Relaxed structures: In0.3125Ga0.6875As/In0.5Ga0.5P on In0.3125Ga0.6875As(001)

Each layer is strained to the substrate's lattice, and an alloy is one quasirandom cell.

Bulk In0.5Ga0.5P, strained in its (001) plane (In0.5Ga0.5P), relaxed in r2SCAN+rVV10:
{"group": "C2", "cell": {"a": 11.574, "b": 11.574, "c": 11.051, "beta": 90.0}, "sites": [["Ga", "4c", 0.1203, 0.625, 0.8698], ["Ga", "4c", 0.1211, 0.625, 0.38], ["Ga", "4c", 0.125, 0.3796, 0.6188], ["Ga", "4c", 0.125, 0.8704, 0.6213], ["In", "4c", 0.125, 0.8706, 0.1304], ["In", "4c", 0.1251, 0.3794, 0.1293], ["In", "4c", 0.1292, 0.1251, 0.3797], ["In", "4c", 0.13, 0.1249, 0.8702], ["P", "2a", 0, 0.2495, 0], ["P", "2a", 0, 0.7365, 0], ["P", "2b", 0, 0.2633, 0.5], ["P", "2b", 0, 0.7496, 0.5], ["P", "4c", 0.0063, 0.5067, 0.7399], ["P", "4c", 0.007, 0.9934, 0.7395], ["P", "4c", 0.2366, 0.7502, 0.75], ["P", "4c", 0.2431, 0.5067, 0.9891], ["P", "4c", 0.2436, 0.4933, 0.4904], ["P", "4c", 0.2499, 0.2503, 0.7294]]}

A superlattice of the two layers (24 As, 27 Ga, 21 In and 24 P atoms), relaxed in r2SCAN:
96
Lattice="8.184 0 0 0 8.184 0 0 0 33.9557" pbc="T T T"
In 0.013 8.142 0.749
In 0.013 4.128 0.763
Ga 4.088 4.133 0.805
In 4.08 8.152 0.768
As 6.058 4.184 2.24
As 2.129 4.115 2.314
As 6.145 8.096 2.311
As 2.041 8.174 2.388
Ga 2.061 2.066 3.73
In 6.13 2.066 3.74
Ga 2.06 6.128 3.747
Ga 6.127 6.124 3.708
As 4.114 6.138 5.118
As 8.164 6.124 5.101
As 4 2.047 5.222
As 0.096 2.055 5.205
Ga -0.001 4.122 6.533
Ga 4.093 4.124 6.533
Ga 0 8.15 6.534
Ga 4.093 8.152 6.535
As 6.125 0.004 7.945
As 6.137 4.09 7.925
As 2.047 4.192 7.87
As 2.057 8.083 7.889
In 2.063 2.057 9.35
Ga 6.121 2.061 9.345
Ga 2.06 6.125 9.327
Ga 6.125 6.126 9.329
As 0.015 6.138 10.662
As 4.078 6.063 10.734
As 8.085 2.04 10.78
As 4.189 2.132 10.853
In 0.013 4.128 12.306
Ga 4.094 4.136 12.26
In 0.013 8.141 12.315
In 4.089 8.151 12.307
As 6.027 4.21 13.736
As 2.168 4.085 13.801
As 2.054 0.014 13.936
As 6.139 8.067 13.873
In 6.107 2.086 15.232
Ga 2.086 6.104 15.233
Ga 2.096 2.087 15.286
Ga 6.098 6.096 15.27
As 0.008 6.031 16.564
As 0.081 2.154 16.675
As 4.082 6.135 16.684
As 4.031 2.041 16.793
Ga 0.005 4.132 18.091
Ga 4.085 4.124 18.103
In 0 8.148 18.098
Ga 4.086 8.144 18.124
P 2.044 4.118 19.355
P 6.136 4.181 19.384
P 6.028 8.087 19.494
P 2.152 8.169 19.466
Ga 6.098 6.097 20.819
In 2.087 2.089 20.872
In 6.102 2.079 20.853
In 2.079 6.104 20.909
P 8.05 6.135 22.172
P 8.181 2.041 22.289
P 4.223 6.027 22.292
P 4.101 2.159 22.409
Ga 4.14 4.13 23.726
In 8.141 4.126 23.714
In 4.135 8.15 23.722
In 8.134 8.142 23.718
P 2.153 4.202 25.037
P 2.042 8.07 25.148
P 6.032 4.093 25.161
P 6.135 0.004 25.272
In 2.078 2.077 26.466
Ga 6.101 2.081 26.49
Ga 2.082 6.101 26.454
Ga 6.106 6.108 26.473
P 0 6.033 27.689
P 8.072 2.151 27.795
P 4.095 6.135 27.79
P 4.201 2.041 27.896
Ga 4.127 4.123 29.107
Ga 8.14 4.129 29.095
Ga 4.133 8.145 29.128
In 8.141 8.15 29.126
P 2.043 4.086 30.295
P 2.159 0.01 30.418
P 6.13 4.201 30.441
P 6.019 8.07 30.563
In 2.079 6.096 31.822
In 2.091 2.093 31.857
In 6.095 2.084 31.881
Ga 6.089 6.092 31.893
P 8.103 6.13 33.166
P 0.01 2.046 33.286
P 4.154 6.02 33.306
P 4.083 2.169 33.427
